Relaxed surfaces of InHf2S4 (P2/m)

Miller indices refer to the conventional cell with roughly a = 6.2 Å, b = 3.6 Å, c = 7.8 Å, beta = 105.4°. A slab's termination, or an adsorbate's site, needn't be the most stable one. Unless it was free, the lattice is the bulk crystal's, which may come from another functional.

A (001) slab (8 Hf, 4 In and 16 S atoms), relaxed in r2SCAN+rVV10:
28
Lattice="7.1746 0 0 3.5873 6.1983 0 0 0 30.1485" pbc="T T F"
In 3.587 6.131 7.83
S 3.587 2.003 9.795
S 7.175 2 9.775
S 5.376 5.098 9.773
S 8.973 5.098 9.773
Hf 1.806 0.973 11.281
Hf 5.369 0.973 11.281
Hf 3.587 4.056 11.276
Hf 7.175 4.07 11.276
S 1.784 3.036 12.787
S 5.391 3.036 12.787
S 3.587 6.134 12.768
S 7.175 6.126 12.776
In 7.175 1.911 15.032
In 3.587 1.913 15.117
S 1.803 0.788 17.362
S 5.371 0.788 17.362
S 3.587 3.889 17.38
S 7.175 3.896 17.373
Hf 1.781 2.851 18.868
Hf 5.393 2.851 18.868
Hf 3.587 5.966 18.872
Hf 7.175 5.952 18.873
S 3.587 1.824 20.373
S 7.175 1.821 20.354
S 5.376 4.924 20.375
S 8.973 4.924 20.375
In 3.587 3.892 22.319

A (001) slab (4 Hf, 2 In and 8 S atoms), relaxed in r2SCAN+rVV10 with the first 5 atoms held:
14
Lattice="3.5873 0 0 0 6.1983 0 0 0 27.8679" pbc="T T F"
In 0 0 12.794
S 1.794 1.111 15.074
S 0 4.208 15.086
Hf 0 2.143 16.581
Hf 1.794 5.242 16.581
S 1.794 3.034 7.556
S 0 6.128 7.564
Hf 1.794 0.964 9.007
Hf 0 4.056 8.996
S 0 1.997 10.521
S 1.794 5.093 10.529
S 0 0.085 18.09
S 1.794 3.175 18.091
In 0 4.669 20.325
